Relaxed structures from a DFT study of interstitial Na at the coherent twin boundary on (111) in C (Fd-3m)

They can include metastable forms and reference structures, such as a clean host or a free molecule. Learned potentials proposed many of the starting structures, and made any amorphous part.

A guest at one site (C432Na, charge +1), relaxed in r2SCAN:
433
Lattice="7.5515 -4.3599 0 0 8.7197 0 0 0 37.0507" pbc="T T T"
C 3.768 -2.176 1.477
C 6.284 -2.172 1.474
C 0 0 1.491
C 2.529 0.004 1.474
C 5.034 0 1.485
C 1.268 2.188 1.474
C 3.783 2.184 1.477
C 6.291 2.168 1.474
C 0 4.351 1.477
C 2.517 4.36 1.485
C 5.023 4.363 1.474
C 1.261 6.528 1.474
C 5.016 -2.896 1.984
C 1.277 -0.738 1.977
C 3.779 -0.724 2
C 6.289 -0.726 2
C 5.035 1.449 2
C 0 1.474 1.977
C 2.535 1.464 1.984
C 1.262 3.634 2
C 3.773 3.635 2
C 6.275 3.622 1.977
C 0 5.792 1.984
C 2.517 5.809 2
C 4.967 -2.868 3.527
C 1.343 -0.775 3.482
C 0 1.55 3.482
C 2.584 1.492 3.527
C 6.209 3.584 3.482
C 0 5.735 3.527
C 3.783 -0.719 3.553
C 6.282 -0.725 3.553
C 5.038 1.443 3.553
C 1.269 3.635 3.553
C 3.769 3.641 3.553
C 2.514 5.802 3.553
C 6.147 -3.549 4.007
C 1.405 0.811 4.007
C 0 7.097 4.007
C 2.541 -1.467 4.066
C 5.021 -1.436 4.073
C 3.797 0.729 4.073
C 6.285 0.707 4.073
C 0 2.934 4.066
C 2.53 2.923 4.073
C 5.011 2.892 4.066
C 1.267 5.066 4.073
C 3.755 5.089 4.073
Na 0 0 4.611
C 2.512 -1.451 5.63
C 5.021 -1.442 5.631
C 3.793 0.732 5.631
C 6.289 0.709 5.631
C 0 2.9 5.63
C 2.531 2.918 5.631
C 5.04 2.909 5.63
C 1.262 5.068 5.631
C 3.759 5.092 5.631
C 6.202 -3.581 5.71
C 1.35 0.779 5.71
C 0 7.161 5.71
C 3.768 -2.176 6.15
C 5.034 0 6.15
C 3.784 2.184 6.15
C 0 4.35 6.15
C 2.517 4.36 6.15
C 6.273 -2.157 6.17
C 2.548 0.005 6.17
C 1.279 2.203 6.17
C 6.283 2.15 6.17
C 5.004 4.365 6.17
C 1.269 6.51 6.17
C 0 0 6.341
C 3.773 -2.179 7.7
C 6.288 -2.17 7.714
C 2.529 -0.001 7.714
C 5.034 0 7.7
C 1.263 2.19 7.714
C 3.778 2.181 7.7
C 6.286 2.17 7.714
C 0 4.357 7.7
C 2.517 4.36 7.7
C 5.023 4.358 7.714
C 1.265 6.53 7.714
C 0 0 7.784
C 5.03 -2.904 8.224
C 1.271 -0.734 8.245
C 3.78 -0.728 8.224
C 6.292 -0.723 8.224
C 5.031 1.45 8.224
C 0 1.467 8.245
C 2.522 1.456 8.224
C 1.26 3.637 8.224
C 3.772 3.632 8.224
C 6.281 3.626 8.245
C 0 5.808 8.224
C 2.52 5.81 8.224
C 5.033 -2.906 9.79
C 1.266 -0.731 9.8
C 3.779 -0.728 9.79
C 6.293 -0.724 9.79
C 0 1.461 9.8
C 2.518 1.454 9.79
C 5.032 1.451 9.79
C 1.259 3.636 9.79
C 3.773 3.632 9.79
C 6.286 3.629 9.8
C 0 5.812 9.79
C 2.52 5.811 9.79
C 3.777 -2.181 10.306
C 6.291 -2.177 10.309
C 0 0 10.311
C 2.521 0 10.309
C 5.034 0 10.306
C 1.26 2.183 10.309
C 3.775 2.179 10.306
C 6.291 2.177 10.309
C 0 4.36 10.306
C 2.517 4.36 10.306
C 5.031 4.359 10.309
C 1.261 6.537 10.309
C 3.776 -2.18 11.845
C 6.292 -2.179 11.845
C 0 0 11.846
C 2.519 0 11.845
C 5.034 0 11.845
C 1.26 2.181 11.845
C 3.776 2.18 11.845
C 6.293 2.178 11.845
C 0 4.36 11.845
C 2.517 4.36 11.845
C 5.033 4.36 11.845
C 1.259 6.538 11.845
C 6.292 -3.633 12.357
C 2.518 -1.454 12.357
C 5.034 -1.453 12.358
C 1.259 0.727 12.357
C 3.776 0.727 12.358
C 6.293 0.726 12.358
C 0 2.907 12.357
C 2.518 2.907 12.358
C 5.034 2.906 12.357
C 1.259 5.086 12.358
C 3.775 5.086 12.358
C 0 7.265 12.357
C 6.293 -3.633 13.895
C 2.517 -1.454 13.895
C 5.034 -1.453 13.896
C 1.259 0.726 13.895
C 3.776 0.726 13.896
C 6.293 0.726 13.896
C 0 2.906 13.895
C 2.518 2.906 13.896
C 5.034 2.906 13.895
C 1.259 5.086 13.896
C 3.776 5.086 13.896
C 0 7.266 13.895
C 5.034 -2.907 14.408
C 1.259 -0.727 14.407
C 3.776 -0.727 14.408
C 6.293 -0.727 14.408
C 0 1.453 14.407
C 2.517 1.453 14.408
C 5.034 1.453 14.408
C 1.259 3.633 14.408
C 3.776 3.633 14.408
C 6.293 3.633 14.407
C 0 5.813 14.408
C 2.517 5.813 14.408
C 5.034 -2.907 15.946
C 1.259 -0.727 15.946
C 3.776 -0.727 15.946
C 6.293 -0.727 15.946
C 0 1.453 15.946
C 2.517 1.453 15.946
C 5.034 1.453 15.946
C 1.259 3.633 15.946
C 3.776 3.633 15.946
C 6.293 3.633 15.946
C 0 5.813 15.946
C 2.517 5.813 15.946
C 3.776 -2.18 16.458
C 6.293 -2.18 16.458
C 0 0 16.458
C 2.517 0 16.458
C 5.034 0 16.458
C 1.259 2.18 16.458
C 3.776 2.18 16.458
C 6.293 2.18 16.458
C 0 4.36 16.458
C 2.517 4.36 16.458
C 5.034 4.36 16.458
C 1.259 6.539 16.458
C 3.776 -2.18 17.996
C 6.293 -2.18 17.996
C 0 0 17.996
C 2.517 0 17.996
C 5.034 0 17.996
C 1.259 2.18 17.996
C 3.776 2.18 17.996
C 6.293 2.18 17.996
C 0 4.36 17.996
C 2.517 4.36 17.996
C 5.034 4.36 17.996
C 1.259 6.539 17.996
C 6.293 -3.634 18.508
C 2.517 -1.454 18.508
C 5.034 -1.454 18.508
C 1.259 0.726 18.508
C 3.776 0.726 18.508
C 6.293 0.726 18.508
C 0 2.906 18.508
C 2.517 2.906 18.508
C 5.034 2.906 18.508
C 1.259 5.086 18.508
C 3.776 5.086 18.508
C 0 7.266 18.508
C 6.293 -3.634 20.047
C 2.517 -1.454 20.047
C 5.034 -1.454 20.047
C 1.259 0.726 20.047
C 3.776 0.726 20.047
C 6.293 0.726 20.047
C 0 2.906 20.047
C 2.517 2.906 20.047
C 5.034 2.906 20.047
C 1.259 5.086 20.047
C 3.776 5.086 20.047
C 0 7.266 20.047
C 5.034 -2.907 20.559
C 1.259 -0.727 20.559
C 3.776 -0.727 20.559
C 6.293 -0.727 20.559
C 0 1.453 20.559
C 2.517 1.453 20.559
C 5.034 1.453 20.559
C 1.259 3.633 20.559
C 3.776 3.633 20.559
C 6.293 3.633 20.559
C 0 5.813 20.559
C 2.517 5.813 20.559
C 5.034 -2.907 22.097
C 1.259 -0.727 22.097
C 3.776 -0.727 22.097
C 6.293 -0.727 22.097
C 0 1.453 22.097
C 2.517 1.453 22.097
C 5.034 1.453 22.097
C 1.259 3.633 22.097
C 3.776 3.633 22.097
C 6.293 3.633 22.097
C 0 5.813 22.097
C 2.517 5.813 22.097
C 3.776 -2.18 22.609
C 6.293 -2.18 22.609
C 0 0 22.609
C 2.517 0 22.609
C 5.034 0 22.609
C 1.259 2.18 22.609
C 3.776 2.18 22.609
C 6.293 2.18 22.609
C 0 4.36 22.609
C 2.517 4.36 22.609
C 5.034 4.36 22.609
C 1.259 6.539 22.609
C 3.776 -2.18 24.147
C 6.293 -2.18 24.147
C 0 0 24.147
C 2.517 0 24.147
C 5.034 0 24.147
C 1.259 2.18 24.147
C 3.776 2.18 24.147
C 6.293 2.18 24.147
C 0 4.36 24.147
C 2.517 4.36 24.147
C 5.034 4.36 24.147
C 1.259 6.539 24.147
C 6.293 -3.634 24.659
C 2.517 -1.454 24.659
C 5.034 -1.454 24.659
C 1.259 0.726 24.659
C 3.776 0.726 24.659
C 6.293 0.726 24.659
C 0 2.906 24.659
C 2.517 2.906 24.659
C 5.034 2.906 24.659
C 1.259 5.086 24.659
C 3.776 5.086 24.659
C 0 7.266 24.659
C 6.293 -3.634 26.196
C 2.517 -1.454 26.196
C 5.034 -1.454 26.196
C 1.259 0.726 26.196
C 3.776 0.726 26.196
C 6.293 0.726 26.196
C 0 2.906 26.196
C 2.517 2.906 26.196
C 5.034 2.906 26.196
C 1.259 5.086 26.196
C 3.776 5.086 26.196
C 0 7.266 26.196
C 5.034 -2.907 26.712
C 1.259 -0.727 26.712
C 3.776 -0.727 26.712
C 6.293 -0.727 26.712
C 0 1.453 26.712
C 2.517 1.453 26.712
C 5.034 1.453 26.712
C 1.259 3.633 26.712
C 3.776 3.633 26.712
C 6.293 3.633 26.712
C 0 5.813 26.712
C 2.517 5.813 26.712
C 5.034 -2.907 28.274
C 1.259 -0.727 28.274
C 3.776 -0.727 28.274
C 6.293 -0.727 28.274
C 0 1.453 28.274
C 2.517 1.453 28.274
C 5.034 1.453 28.274
C 1.259 3.633 28.274
C 3.776 3.633 28.274
C 6.293 3.633 28.274
C 0 5.813 28.274
C 2.517 5.813 28.274
C 6.293 -3.634 28.79
C 2.517 -1.454 28.79
C 5.034 -1.454 28.79
C 1.259 0.726 28.79
C 3.776 0.726 28.79
C 6.293 0.726 28.79
C 0 2.906 28.79
C 2.517 2.906 28.79
C 5.034 2.906 28.79
C 1.259 5.086 28.79
C 3.776 5.086 28.79
C 0 7.266 28.79
C 6.293 -3.634 30.327
C 2.517 -1.454 30.327
C 5.034 -1.454 30.327
C 1.259 0.726 30.327
C 3.776 0.726 30.327
C 6.293 0.726 30.327
C 0 2.906 30.327
C 2.517 2.906 30.327
C 5.034 2.906 30.327
C 1.259 5.086 30.327
C 3.776 5.086 30.327
C 0 7.266 30.327
C 3.776 -2.18 30.839
C 6.293 -2.18 30.839
C 0 0 30.839
C 2.517 0 30.839
C 5.034 0 30.839
C 1.259 2.179 30.839
C 3.776 2.18 30.839
C 6.293 2.18 30.839
C 0 4.36 30.839
C 2.517 4.36 30.839
C 5.035 4.36 30.839
C 1.259 6.54 30.839
C 3.776 -2.18 32.377
C 6.293 -2.18 32.377
C 0 0 32.377
C 2.517 0 32.377
C 5.034 0 32.377
C 1.259 2.179 32.377
C 3.776 2.18 32.377
C 6.293 2.18 32.377
C 0 4.359 32.377
C 2.517 4.36 32.377
C 5.035 4.36 32.377
C 1.258 6.54 32.377
C 5.034 -2.907 32.89
C 1.258 -0.727 32.89
C 3.776 -0.727 32.889
C 6.293 -0.727 32.889
C 0 1.453 32.89
C 2.517 1.453 32.89
C 5.035 1.453 32.889
C 1.259 3.633 32.889
C 3.776 3.633 32.889
C 6.293 3.633 32.89
C 0 5.813 32.89
C 2.517 5.813 32.889
C 5.034 -2.907 34.428
C 1.258 -0.727 34.428
C 3.775 -0.726 34.427
C 6.293 -0.727 34.427
C 0 1.453 34.428
C 2.518 1.453 34.428
C 5.035 1.453 34.427
C 1.259 3.632 34.427
C 3.776 3.633 34.427
C 6.293 3.633 34.428
C 0 5.812 34.428
C 2.517 5.813 34.427
C 6.293 -3.634 34.941
C 2.516 -1.453 34.939
C 5.033 -1.453 34.939
C 1.259 0.726 34.941
C 3.777 0.727 34.939
C 6.293 0.725 34.939
C 0 2.905 34.939
C 2.518 2.907 34.939
C 5.035 2.907 34.939
C 1.259 5.085 34.939
C 3.775 5.087 34.939
C 0 7.266 34.941
C 6.291 -3.633 36.481
C 2.516 -1.453 36.477
C 5.032 -1.452 36.477
C 1.26 0.727 36.481
C 3.778 0.728 36.477
C 6.293 0.723 36.477
C 0 2.905 36.477
C 2.52 2.908 36.477
C 5.035 2.907 36.477
C 1.259 5.083 36.477
C 3.773 5.088 36.477
C 0 7.264 36.481
C 3.771 -2.178 36.989
C 6.289 -2.177 36.989
C 0 0 36.997
C 2.522 0.002 36.989
C 5.034 0 36.993
C 1.263 2.182 36.989
C 3.78 2.182 36.989
C 6.293 2.175 36.989
C 0 4.354 36.989
C 2.517 4.36 36.993
C 5.03 4.362 36.989
C 1.259 6.534 36.989

A guest at one site (C432Na, charge +1), relaxed in r2SCAN:
433
Lattice="7.5515 -4.3599 0 0 8.7197 0 0 0 37.0507" pbc="T T T"
C 6.292 -2.181 1.485
C 0.007 0.003 1.477
C 2.514 -0.013 1.475
C 5.036 -0.013 1.475
C 7.543 0.003 1.477
C 1.246 2.183 1.475
C 3.775 2.179 1.491
C 6.303 2.183 1.475
C 2.507 4.367 1.475
C 5.042 4.367 1.475
C 1.258 6.539 1.485
C 3.775 6.53 1.477
C 5.037 -2.906 2.001
C 7.547 -2.905 2.001
C 3.775 -0.749 1.984
C 6.291 -0.732 2.001
C 2.498 1.442 1.977
C 5.052 1.442 1.977
C 1.239 3.643 1.984
C 6.31 3.643 1.984
C 3.775 3.653 1.977
C 0.002 5.815 2.001
C 2.512 5.813 2.001
C 1.258 7.988 2.001
C 3.775 -0.805 3.527
C 2.432 1.404 3.483
C 5.117 1.404 3.483
C 1.19 3.671 3.527
C 3.775 3.729 3.483
C 6.359 3.671 3.527
C 5.044 -2.905 3.553
C 7.543 -2.899 3.553
C 6.288 -0.738 3.553
C 0.006 5.82 3.553
C 2.505 5.814 3.553
C 1.261 7.982 3.553
C 3.775 0.556 4.007
C 2.37 2.99 4.007
C 5.18 2.99 4.007
C 6.305 -3.617 4.073
C 5.042 -1.474 4.073
C 7.529 -1.452 4.073
C 1.234 0.712 4.067
C 6.316 0.712 4.066
C 1.245 5.103 4.073
C 3.775 5.113 4.066
C 2.508 7.246 4.073
C 0.02 7.268 4.073
Na 3.775 2.179 4.612
C 6.306 -3.622 5.632
C 5.037 -1.472 5.632
C 7.533 -1.449 5.632
C 1.263 0.729 5.63
C 6.287 0.729 5.63
C 1.244 5.097 5.632
C 3.775 5.079 5.63
C 2.513 7.248 5.632
C 0.016 7.271 5.632
C 3.775 0.62 5.71
C 2.425 2.958 5.71
C 5.124 2.958 5.71
C 6.292 -2.181 6.15
C 0.007 0.004 6.15
C 2.506 -0.031 6.171
C 5.044 -0.03 6.171
C 7.542 0.004 6.15
C 1.227 2.185 6.171
C 6.322 2.185 6.171
C 2.496 4.382 6.171
C 5.054 4.382 6.171
C 1.258 6.539 6.15
C 3.775 6.529 6.15
C 3.775 2.179 6.342
C 6.292 -2.181 7.7
C 0.002 0 7.7
C 2.509 -0.011 7.714
C 5.04 -0.011 7.714
C 7.548 0 7.7
C 1.246 2.178 7.714
C 6.303 2.178 7.714
C 2.511 4.369 7.714
C 5.038 4.369 7.714
C 1.258 6.539 7.7
C 3.775 6.536 7.7
C 3.775 2.179 7.785
C 5.034 -2.903 8.225
C 7.546 -2.909 8.225
C 3.775 -0.733 8.224
C 6.295 -0.731 8.225
C 2.504 1.445 8.245
C 5.046 1.445 8.245
C 1.253 3.635 8.224
C 3.775 3.646 8.245
C 6.296 3.635 8.224
C 0.003 5.811 8.225
C 2.515 5.816 8.225
C 1.254 7.989 8.225
C 5.034 -2.904 9.79
C 7.547 -2.909 9.79
C 3.775 -0.729 9.79
C 6.294 -0.73 9.79
C 2.509 1.448 9.8
C 5.04 1.448 9.8
C 1.256 3.633 9.79
C 3.775 3.64 9.8
C 6.293 3.633 9.79
C 0.002 5.811 9.79
C 2.516 5.815 9.79
C 1.255 7.99 9.79
C 6.292 -2.181 10.307
C 2.514 -0.004 10.309
C 5.035 -0.004 10.309
C 1.254 2.179 10.309
C 3.775 2.179 10.311
C 6.295 2.179 10.309
C 0 4.358 10.307
C 2.514 4.362 10.309
C 5.035 4.362 10.309
C 7.55 4.358 10.307
C 1.257 6.539 10.307
C 3.775 6.54 10.307
C 6.292 -2.181 11.845
C 2.515 -0.003 11.846
C 5.034 -0.003 11.846
C 7.55 -0.001 11.845
C 1.256 2.179 11.846
C 3.775 2.179 11.846
C 6.293 2.179 11.846
C 2.515 4.36 11.846
C 5.034 4.36 11.846
C 7.55 4.359 11.845
C 1.257 6.539 11.845
C 3.775 6.539 11.845
C 5.033 -1.455 12.358
C 7.55 -1.454 12.358
C 1.257 0.725 12.357
C 3.775 0.725 12.357
C 6.292 0.725 12.357
C 2.515 2.906 12.357
C 5.034 2.906 12.357
C 1.257 5.086 12.358
C 3.775 5.086 12.357
C 6.292 5.086 12.358
C -0.001 7.265 12.358
C 2.516 7.265 12.358
C 5.033 -1.455 13.896
C 7.55 -1.454 13.896
C 1.257 0.725 13.896
C 3.774 0.725 13.896
C 6.292 0.725 13.896
C 2.516 2.906 13.896
C 5.033 2.906 13.896
C 7.55 2.906 13.896
C 1.257 5.085 13.896
C 3.774 5.085 13.896
C 6.292 5.085 13.896
C 2.516 7.265 13.896
C 7.55 -2.908 14.408
C 3.774 -0.728 14.408
C 6.292 -0.728 14.408
C 2.516 1.452 14.408
C 5.033 1.452 14.408
C 7.55 1.452 14.408
C 1.257 3.632 14.408
C 3.774 3.632 14.408
C 6.292 3.632 14.408
C 2.516 5.812 14.408
C 5.033 5.812 14.408
C 1.257 7.992 14.408
C 7.55 -2.908 15.946
C 3.774 -0.728 15.946
C 6.292 -0.728 15.946
C 2.516 1.452 15.946
C 5.033 1.452 15.946
C 7.55 1.452 15.946
C 1.257 3.632 15.946
C 3.774 3.632 15.946
C 6.292 3.632 15.946
C 2.516 5.812 15.946
C 5.033 5.812 15.946
C 1.257 7.992 15.946
C 6.292 -2.181 16.459
C 2.516 -0.001 16.458
C 5.033 -0.001 16.458
C 7.55 -0.001 16.459
C 1.257 2.179 16.458
C 3.774 2.179 16.458
C 6.292 2.179 16.458
C 2.516 4.359 16.458
C 5.033 4.359 16.458
C 7.55 4.359 16.459
C 1.257 6.539 16.459
C 3.774 6.539 16.459
C 6.292 -2.181 17.997
C 2.516 -0.001 17.997
C 5.033 -0.001 17.997
C 7.55 -0.001 17.997
C 1.257 2.179 17.997
C 3.774 2.179 17.997
C 6.291 2.179 17.997
C 2.516 4.359 17.997
C 5.033 4.359 17.997
C 7.55 4.359 17.997
C 1.257 6.539 17.997
C 3.774 6.539 17.997
C 5.033 -1.455 18.509
C 7.55 -1.455 18.509
C 1.257 0.725 18.509
C 3.774 0.725 18.509
C 6.292 0.725 18.509
C 2.516 2.905 18.509
C 5.033 2.905 18.509
C 7.55 2.905 18.509
C 1.257 5.085 18.509
C 3.774 5.085 18.509
C 6.292 5.085 18.509
C 2.516 7.265 18.509
C 5.033 -1.455 20.047
C 7.55 -1.455 20.047
C 1.257 0.725 20.047
C 3.774 0.725 20.047
C 6.291 0.725 20.047
C 2.516 2.905 20.047
C 5.033 2.905 20.047
C 7.55 2.905 20.047
C 1.257 5.085 20.047
C 3.774 5.085 20.047
C 6.291 5.085 20.047
C 2.516 7.265 20.047
C 7.55 -2.908 20.559
C 3.774 -0.728 20.559
C 6.291 -0.728 20.559
C 2.516 1.452 20.559
C 5.033 1.452 20.559
C 7.55 1.452 20.559
C 1.257 3.632 20.559
C 3.774 3.632 20.559
C 6.291 3.632 20.559
C 2.516 5.812 20.559
C 5.033 5.812 20.559
C 1.257 7.992 20.559
C 7.55 -2.908 22.097
C 3.774 -0.728 22.097
C 6.291 -0.728 22.097
C 2.516 1.452 22.097
C 5.033 1.452 22.097
C 7.55 1.452 22.097
C 1.257 3.632 22.097
C 3.774 3.632 22.097
C 6.291 3.632 22.097
C 2.516 5.812 22.097
C 5.033 5.812 22.097
C 1.257 7.992 22.097
C 6.291 -2.181 22.61
C 2.516 -0.001 22.61
C 5.033 -0.001 22.61
C 7.55 -0.001 22.61
C 1.257 2.179 22.61
C 3.774 2.179 22.61
C 6.291 2.179 22.61
C 2.516 4.359 22.61
C 5.033 4.359 22.61
C 7.55 4.359 22.61
C 1.257 6.539 22.61
C 3.774 6.539 22.61
C 6.291 -2.181 24.148
C 2.516 -0.001 24.148
C 5.033 -0.001 24.148
C 7.55 -0.001 24.148
C 1.257 2.179 24.148
C 3.774 2.179 24.148
C 6.291 2.179 24.148
C 2.516 4.359 24.148
C 5.033 4.359 24.148
C 7.55 4.359 24.148
C 1.257 6.539 24.148
C 3.774 6.539 24.148
C 5.033 -1.455 24.66
C 7.55 -1.455 24.66
C 1.257 0.725 24.66
C 3.774 0.725 24.66
C 6.291 0.725 24.66
C 2.516 2.905 24.66
C 5.033 2.905 24.66
C 7.55 2.905 24.66
C 1.257 5.085 24.66
C 3.774 5.085 24.66
C 6.291 5.085 24.66
C 2.516 7.265 24.66
C 5.033 -1.455 26.197
C 7.55 -1.455 26.197
C 1.257 0.725 26.197
C 3.774 0.725 26.197
C 6.292 0.725 26.197
C 2.516 2.905 26.197
C 5.033 2.905 26.197
C 7.55 2.905 26.197
C 1.257 5.085 26.197
C 3.774 5.085 26.197
C 6.292 5.085 26.197
C 2.516 7.265 26.197
C 7.55 -2.908 26.712
C 3.774 -0.728 26.712
C 6.292 -0.728 26.712
C 2.516 1.452 26.712
C 5.033 1.452 26.712
C 7.55 1.452 26.712
C 1.257 3.632 26.712
C 3.774 3.632 26.712
C 6.292 3.632 26.712
C 2.516 5.812 26.712
C 5.033 5.812 26.712
C 1.257 7.992 26.712
C 7.55 -2.908 28.275
C 3.774 -0.728 28.275
C 6.292 -0.728 28.275
C 2.516 1.452 28.275
C 5.033 1.452 28.275
C 7.55 1.452 28.275
C 1.257 3.632 28.275
C 3.774 3.632 28.275
C 6.292 3.632 28.275
C 2.516 5.812 28.275
C 5.033 5.812 28.275
C 1.257 7.992 28.275
C 5.033 -1.454 28.79
C 7.55 -1.455 28.79
C 1.257 0.725 28.79
C 3.774 0.725 28.79
C 6.292 0.725 28.79
C 2.516 2.905 28.79
C 5.033 2.905 28.79
C 7.55 2.905 28.79
C 1.257 5.085 28.79
C 3.774 5.085 28.79
C 6.292 5.085 28.79
C 2.516 7.265 28.79
C 5.033 -1.454 30.327
C 7.55 -1.454 30.327
C 1.257 0.725 30.327
C 3.774 0.725 30.327
C 6.292 0.725 30.327
C 2.516 2.905 30.327
C 5.033 2.905 30.327
C 7.55 2.905 30.327
C 1.257 5.085 30.327
C 3.774 5.085 30.327
C 6.292 5.085 30.327
C 2.516 7.265 30.327
C 6.292 -2.181 30.839
C 2.516 -0.001 30.84
C 5.033 -0.001 30.84
C 7.55 -0.001 30.84
C 1.257 2.179 30.84
C 3.774 2.179 30.839
C 6.292 2.179 30.84
C 2.516 4.359 30.84
C 5.033 4.359 30.84
C 7.55 4.359 30.84
C 1.257 6.539 30.839
C 3.774 6.539 30.84
C 6.292 -2.181 32.377
C 2.516 -0.001 32.378
C 5.033 -0.001 32.378
C 7.55 -0.001 32.378
C 1.258 2.179 32.378
C 3.775 2.179 32.378
C 6.292 2.179 32.378
C 2.516 4.358 32.378
C 5.033 4.358 32.378
C 7.55 4.359 32.378
C 1.257 6.539 32.377
C 3.775 6.539 32.378
C 7.55 -2.908 32.889
C 3.775 -0.728 32.89
C 6.291 -0.728 32.889
C 2.516 1.452 32.89
C 5.033 1.452 32.89
C 7.55 1.452 32.889
C 1.257 3.632 32.89
C 3.775 3.632 32.89
C 6.292 3.632 32.89
C 2.516 5.812 32.889
C 5.033 5.812 32.889
C 1.258 7.992 32.889
C 7.551 -2.907 34.427
C 3.775 -0.728 34.429
C 6.291 -0.728 34.427
C 2.516 1.452 34.429
C 5.033 1.452 34.429
C 7.55 1.453 34.427
C 1.257 3.632 34.429
C 3.775 3.632 34.429
C 6.292 3.632 34.429
C 2.516 5.811 34.427
C 5.033 5.811 34.427
C 1.258 7.992 34.427
C 6.293 -3.634 34.94
C 5.033 -1.456 34.94
C 7.549 -1.454 34.94
C 1.258 0.726 34.939
C 3.775 0.726 34.942
C 6.291 0.726 34.939
C 2.516 2.905 34.942
C 5.033 2.905 34.942
C 1.256 5.086 34.94
C 3.775 5.084 34.939
C 0 7.266 34.94
C 2.516 7.264 34.94
C 6.295 -3.633 36.478
C 5.033 -1.458 36.478
C 7.548 -1.453 36.478
C 1.258 0.726 36.477
C 3.775 0.724 36.482
C 6.291 0.726 36.477
C 2.515 2.906 36.482
C 5.035 2.906 36.482
C 1.255 5.087 36.478
C 3.775 5.084 36.477
C 0.002 7.267 36.478
C 2.516 7.262 36.478
C 6.292 -2.181 36.993
C 0.003 0.002 36.989
C 2.516 -0.006 36.989
C 5.034 -0.006 36.989
C 7.546 0.002 36.989
C 1.253 2.181 36.989
C 3.775 2.179 36.997
C 6.296 2.181 36.989
C 2.512 4.362 36.989
C 5.037 4.362 36.989
C 1.258 6.539 36.993
C 3.775 6.533 36.989
